Relaxed structures: R-3m RbSmS2(0001) on P-3m1 MgI2(0001)

2 cells of RbSmS2(0001) on 2 of MgI2(0001), with [11-20] along [11-20]; the film is strained by +0.4% and +0.4% in the plane and −0.2% along its normal. The learned potential PET-MAD placed the film on the substrate, for up to three pairs of terminations. DFT then relaxed up to 6 Å on each side of the interface, with the rest of the substrate held and the rest of the film rigid, and the same atoms of each slab alone.

The interface (12 I, 6 Mg, 6 Rb, 12 S and 6 Sm atoms), relaxed in r2SCAN+rVV10:
42
Lattice="4.1553 0 0 0 7.1972 0 0 0 56" pbc="T T F"
I 2.075 1.196 7.05
I 4.152 4.794 7.05
Mg 2.073 3.593 8.704
Mg 4.15 7.192 8.704
I 4.151 2.395 10.365
I 2.073 5.993 10.365
I 2.078 1.2 13.885
I 0 4.798 13.885
Mg 0 0 15.55
Mg 2.078 3.599 15.55
I 0 2.399 17.216
I 2.078 5.998 17.216
I 2.072 1.192 20.686
I 4.15 4.785 20.705
Mg 4.149 0.001 22.341
Mg 2.072 3.576 22.38
I 4.15 2.371 24.043
I 2.072 6.004 24.019
Rb 4.147 4.803 27.026
S 4.147 2.436 28.989
S 2.069 6.015 28.964
Sm 4.147 0.055 30.445
Sm 2.069 3.603 30.498
S 2.069 1.209 31.966
S 4.147 4.845 31.968
Rb 4.147 2.427 34.268
Rb 2.069 6.025 34.268
S 4.146 0.029 36.579
S 2.068 3.627 36.579
Sm 2.069 1.227 38.078
Sm 4.147 4.825 38.078
S 4.147 2.426 39.578
S 2.069 6.025 39.578
Rb 4.147 0.028 41.887
Rb 2.069 3.626 41.887
S 2.067 1.247 44.183
S 4.144 4.807 44.179
Sm 4.142 2.407 45.649
Sm 2.064 6.051 45.594
S 4.146 0.014 47.025
S 2.067 3.644 47.065
Rb 4.145 4.86 49.074

The strained slab of R-3m RbSmS2(0001) alone (6 Rb, 12 S and 6 Sm atoms), relaxed in r2SCAN+rVV10:
24
Lattice="4.1553 0 0 0 7.1972 0 0 0 35.84" pbc="T T F"
Rb 4.148 4.79 6.846
S 4.148 2.441 8.845
S 2.07 6.005 8.802
Sm 4.148 0.051 10.287
Sm 2.07 3.602 10.348
S 2.07 1.203 11.807
S 4.148 4.847 11.816
Rb 4.148 2.426 14.107
Rb 2.071 6.024 14.107
S 4.147 0.028 16.418
S 2.07 3.627 16.418
Sm 2.071 1.226 17.917
Sm 4.148 4.824 17.917
S 4.149 2.425 19.416
S 2.071 6.024 19.416
Rb 4.148 0.027 21.726
Rb 2.071 3.625 21.726
S 2.068 1.246 24.022
S 4.146 4.806 24.018
Sm 2.066 6.05 25.433
Sm 4.144 2.406 25.488
S 4.148 0.013 26.863
S 2.069 3.643 26.904
Rb 4.146 4.859 28.913
